Relaxed structures: P63mc MgTe(10-10) on P63/mmc MoSe2(0001)

4 cells of MgTe(10-10) on 14 of MoSe2(0001), with [2-423] along [01-10]; the film is strained by +2.0% and −3.9% in the plane and +0.8% along its normal. The learned potential PET-MAD placed the film on the substrate, for up to three pairs of terminations. DFT then relaxed up to 6 Å on each side of the interface, with the rest of the substrate held and the rest of the film rigid, and the same atoms of each slab alone.

The interface (40 Mg, 56 Mo, 112 Se and 40 Te atoms), relaxed in r2SCAN+rVV10:
248
Lattice="-9.9299 -5.733 0 3.31 -11.466 0 0 0 57.6" pbc="T T F"
Se -6.615 -13.377 7.006
Se -3.305 -13.377 7.006
Se -8.27 -10.511 7.006
Se -4.96 -10.511 7.006
Se -1.65 -10.511 7.006
Se 1.66 -10.511 7.006
Se -6.615 -7.644 7.006
Se -3.305 -7.644 7.006
Se 0.005 -7.644 7.006
Se -8.27 -4.778 7.006
Se -4.96 -4.778 7.006
Se -1.65 -4.778 7.006
Se -3.305 -1.911 7.006
Se 0.005 -1.911 7.006
Mo -6.617 -15.289 8.66
Mo -4.962 -12.423 8.66
Mo -1.652 -12.423 8.66
Mo -6.617 -9.556 8.66
Mo -3.307 -9.556 8.66
Mo 0.003 -9.556 8.66
Mo -8.272 -6.689 8.66
Mo -4.962 -6.69 8.66
Mo -1.652 -6.69 8.66
Mo 1.658 -6.69 8.66
Mo -6.617 -3.823 8.66
Mo -3.307 -3.823 8.66
Mo 0.003 -3.823 8.66
Mo -1.652 -0.956 8.66
Se -6.617 -13.379 10.309
Se -3.307 -13.379 10.309
Se -8.272 -10.512 10.309
Se -4.963 -10.512 10.309
Se -1.653 -10.512 10.309
Se 1.657 -10.512 10.309
Se -6.617 -7.646 10.309
Se -3.308 -7.646 10.309
Se 0.002 -7.646 10.309
Se -8.273 -4.779 10.309
Se -4.963 -4.779 10.309
Se -1.653 -4.779 10.309
Se -3.308 -1.913 10.309
Se 0.002 -1.913 10.309
Se -6.62 -15.288 13.594
Se -4.965 -12.422 13.594
Se -1.655 -12.422 13.594
Se -6.62 -9.555 13.594
Se -3.31 -9.555 13.594
Se 0 -9.555 13.594
Se -8.275 -6.689 13.594
Se -4.965 -6.689 13.594
Se -1.655 -6.689 13.594
Se 1.655 -6.689 13.594
Se -6.62 -3.822 13.594
Se -3.31 -3.822 13.594
Se 0 -3.822 13.594
Se -1.655 -0.956 13.594
Mo -6.62 -13.377 15.254
Mo -3.31 -13.377 15.254
Mo -8.275 -10.511 15.254
Mo -4.965 -10.511 15.254
Mo -1.655 -10.511 15.254
Mo 1.655 -10.511 15.254
Mo -6.62 -7.644 15.254
Mo -3.31 -7.644 15.254
Mo 0 -7.644 15.254
Mo -8.275 -4.778 15.254
Mo -4.965 -4.778 15.254
Mo -1.655 -4.778 15.254
Mo -3.31 -1.911 15.254
Mo 0 -1.911 15.254
Se -6.62 -15.288 16.913
Se -4.965 -12.422 16.913
Se -1.655 -12.422 16.913
Se -6.62 -9.555 16.913
Se -3.31 -9.555 16.913
Se 0 -9.555 16.913
Se -8.275 -6.689 16.913
Se -4.965 -6.689 16.913
Se -1.655 -6.689 16.913
Se 1.655 -6.689 16.913
Se -6.62 -3.822 16.913
Se -3.31 -3.822 16.913
Se 0 -3.822 16.913
Se -1.655 -0.956 16.913
Se -6.62 -13.377 20.157
Se -3.31 -13.377 20.157
Se -8.275 -10.511 20.157
Se -4.965 -10.511 20.157
Se -1.655 -10.511 20.157
Se 1.655 -10.511 20.157
Se -6.62 -7.644 20.157
Se -3.31 -7.644 20.157
Se 0 -7.644 20.157
Se -8.275 -4.778 20.157
Se -4.965 -4.778 20.157
Se -1.655 -4.778 20.157
Se -3.31 -1.911 20.157
Se 0 -1.911 20.157
Mo -6.62 -15.288 21.817
Mo -4.965 -12.422 21.817
Mo -1.655 -12.422 21.817
Mo -6.62 -9.555 21.817
Mo -3.31 -9.555 21.817
Mo 0 -9.555 21.817
Mo -8.275 -6.689 21.817
Mo -4.965 -6.689 21.817
Mo -1.655 -6.689 21.817
Mo 1.655 -6.689 21.817
Mo -6.62 -3.822 21.817
Mo -3.31 -3.822 21.817
Mo 0 -3.822 21.817
Mo -1.655 -0.956 21.817
Se -6.62 -13.377 23.476
Se -3.31 -13.377 23.476
Se -8.275 -10.511 23.476
Se -4.965 -10.511 23.476
Se -1.655 -10.511 23.476
Se 1.655 -10.511 23.476
Se -6.62 -7.644 23.476
Se -3.31 -7.644 23.476
Se 0 -7.644 23.476
Se -8.275 -4.778 23.476
Se -4.965 -4.778 23.476
Se -1.655 -4.778 23.476
Se -3.31 -1.911 23.476
Se 0 -1.911 23.476
Se -6.625 -15.291 26.733
Se -4.983 -12.449 26.7
Se -1.647 -12.447 26.689
Se -6.629 -9.576 26.663
Se -3.309 -9.571 26.658
Se 0.021 -9.562 26.706
Se -8.295 -6.685 26.679
Se -4.951 -6.686 26.657
Se -1.629 -6.69 26.701
Se 1.662 -6.709 26.722
Se -6.618 -3.834 26.693
Se -3.297 -3.825 26.709
Se -0.005 -3.831 26.709
Se -1.659 -0.958 26.719
Mo -3.314 -13.388 28.343
Mo -4.96 -10.519 28.324
Mo -1.664 -10.522 28.319
Mo -3.3 -7.663 28.314
Mo -6.621 -7.647 28.294
Mo -4.96 -4.789 28.345
Mo -6.618 -13.383 28.396
Mo -8.274 -10.516 28.353
Mo 1.656 -10.524 28.388
Mo 0.002 -7.656 28.374
Mo -8.263 -4.79 28.357
Mo -1.653 -4.788 28.37
Mo -3.31 -1.922 28.374
Mo 0.004 -1.917 28.358
Se -6.601 -9.534 29.946
Se -4.96 -6.727 29.939
Se -6.59 -15.316 30.047
Se -4.947 -12.407 30.024
Se -1.676 -12.416 29.987
Se -3.313 -9.564 29.988
Se -0.034 -9.583 30.002
Se -8.251 -6.708 30.004
Se -1.674 -6.711 30.026
Se 1.649 -6.679 30.033
Se -6.607 -3.83 30.012
Se -3.317 -3.843 30.025
Se 0.006 -3.824 30.029
Se -1.646 -0.976 30.032
Te -0.385 -13.081 33.198
Te -7.124 -10.209 33.238
Te 1.163 -8.71 33.18
Te -5.398 -5.853 33.214
Mg -6.333 -15.533 33.323
Mg -4.697 -11.276 33.528
Mg -2.987 -6.956 33.558
Mg -1.29 -2.67 33.624
Te -4.446 -13.853 34.441
Mg -0.184 -10.684 34.533
Te -2.777 -9.55 34.469
Mg -6.809 -7.8 34.539
Te -9.358 -6.59 34.456
Te -1.098 -5.244 34.542
Mg 1.463 -6.405 34.625
Mg -5.159 -3.48 34.562
Mg -5.186 -13.532 37.156
Te 0.533 -10.949 37.208
Mg -3.556 -9.218 37.17
Te -6.086 -8.083 37.211
Mg -1.919 -4.909 37.208
Te -4.442 -3.776 37.227
Mg -0.241 -0.605 37.16
Te -7.71 -12.399 37.264
Te -5.263 -15.969 38.512
Mg -1.08 -12.79 38.508
Te -3.607 -11.67 38.512
Mg -7.7 -9.924 38.508
Mg 0.575 -8.491 38.508
Te -1.952 -7.37 38.512
Mg -6.045 -5.624 38.508
Te -0.297 -3.07 38.512
Mg -6.046 -15.659 41.164
Te -0.296 -13.1 41.161
Mg -4.391 -11.359 41.164
Te -6.916 -10.233 41.161
Te 1.359 -8.8 41.161
Mg -2.736 -7.059 41.164
Te -5.261 -5.933 41.161
Mg -1.081 -2.759 41.164
Te -4.435 -13.82 42.486
Mg -0.253 -10.641 42.483
Te -2.78 -9.52 42.486
Mg -6.873 -7.774 42.483
Te -9.4 -6.653 42.486
Mg 1.402 -6.341 42.483
Te -1.125 -5.22 42.486
Mg -5.218 -3.474 42.483
Mg -5.218 -13.509 45.139
Te -7.744 -12.383 45.136
Te 0.531 -10.95 45.136
Mg -3.563 -9.209 45.139
Te -6.089 -8.083 45.136
Mg -1.908 -4.909 45.139
Te -4.434 -3.783 45.136
Mg -0.253 -0.61 45.139
Mg -1.123 -12.775 46.391
Mg -7.743 -9.908 46.391
Mg 0.532 -8.475 46.391
Mg -6.088 -5.609 46.391
Te -5.3 -15.953 46.498
Te -3.646 -11.653 46.498
Te -1.991 -7.353 46.498
Te -0.336 -3.053 46.498
Te -0.332 -13.082 49.057
Te -6.952 -10.215 49.057
Te 1.323 -8.782 49.057
Te -5.297 -5.915 49.057
Mg -6.026 -15.686 49.239
Mg -4.37 -11.387 49.239
Mg -2.716 -7.087 49.239
Mg -1.061 -2.787 49.239
Mg -0.72 -10.455 49.789
Mg -7.34 -7.589 49.789
Mg 0.935 -6.156 49.789
Mg -5.685 -3.289 49.789
Te -4.659 -13.747 50.677
Te -3.004 -9.447 50.677
Te -9.624 -6.581 50.677
Te -1.349 -5.147 50.677

The strained slab of P63mc MgTe(10-10) alone (40 Mg and 40 Te atoms), relaxed in r2SCAN+rVV10:
80
Lattice="-9.9299 -5.733 0 3.31 -11.466 0 0 0 30.72" pbc="T T F"
Te -0.548 -13.043 6.507
Te -7.169 -10.178 6.509
Te 1.105 -8.743 6.509
Te -5.513 -5.878 6.508
Mg -6.542 -15.486 7.391
Mg -4.887 -11.186 7.393
Mg -3.234 -6.886 7.396
Mg -1.578 -2.587 7.393
Mg -0.262 -10.678 7.944
Mg -6.881 -7.811 7.944
Mg 1.394 -6.378 7.945
Mg -5.226 -3.511 7.944
Te -4.497 -13.812 8.124
Te -2.843 -9.513 8.126
Te -9.462 -6.647 8.124
Te -1.187 -5.213 8.125
Te -7.809 -12.359 10.689
Te 0.466 -10.926 10.689
Te -6.154 -8.059 10.688
Te -4.499 -3.759 10.688
Mg -5.291 -13.485 10.788
Mg -3.636 -9.185 10.789
Mg -1.981 -4.885 10.789
Mg -0.326 -0.586 10.789
Te -5.29 -15.96 12.048
Mg -1.108 -12.781 12.044
Te -3.635 -11.66 12.048
Mg -7.728 -9.914 12.044
Mg 0.547 -8.481 12.044
Te -1.98 -7.36 12.048
Mg -6.073 -5.614 12.044
Te -0.325 -3.06 12.048
Mg -6.073 -15.649 14.7
Te -0.324 -13.09 14.698
Mg -4.418 -11.349 14.7
Te -6.944 -10.223 14.698
Te 1.331 -8.79 14.698
Mg -2.763 -7.05 14.7
Te -5.289 -5.923 14.698
Mg -1.108 -2.75 14.7
Te -4.463 -13.81 16.023
Mg -0.28 -10.631 16.019
Te -2.808 -9.51 16.023
Mg -6.9 -7.764 16.019
Te -9.428 -6.644 16.023
Mg 1.375 -6.331 16.019
Te -1.153 -5.21 16.023
Mg -5.245 -3.465 16.019
Mg -5.246 -13.499 18.675
Te -7.771 -12.373 18.673
Te 0.503 -10.94 18.673
Mg -3.591 -9.199 18.675
Te -6.116 -8.073 18.673
Mg -1.936 -4.9 18.675
Te -4.462 -3.774 18.673
Mg -0.281 -0.6 18.675
Mg -1.151 -12.765 19.928
Mg -7.771 -9.899 19.928
Mg 0.504 -8.465 19.928
Mg -6.116 -5.599 19.928
Te -5.328 -15.943 20.035
Te -3.673 -11.643 20.035
Te -2.018 -7.343 20.035
Te -0.363 -3.044 20.035
Te -0.359 -13.072 22.594
Te -6.979 -10.205 22.594
Te 1.296 -8.772 22.594
Te -5.324 -5.906 22.594
Mg -6.053 -15.677 22.775
Mg -4.398 -11.377 22.775
Mg -2.743 -7.077 22.775
Mg -1.088 -2.777 22.775
Mg -2.403 -14.745 23.325
Mg -0.748 -10.446 23.325
Mg -7.368 -7.579 23.325
Mg 0.907 -6.146 23.325
Te -4.687 -13.737 24.213
Te -3.032 -9.437 24.213
Te -9.652 -6.571 24.213
Te -1.377 -5.138 24.213
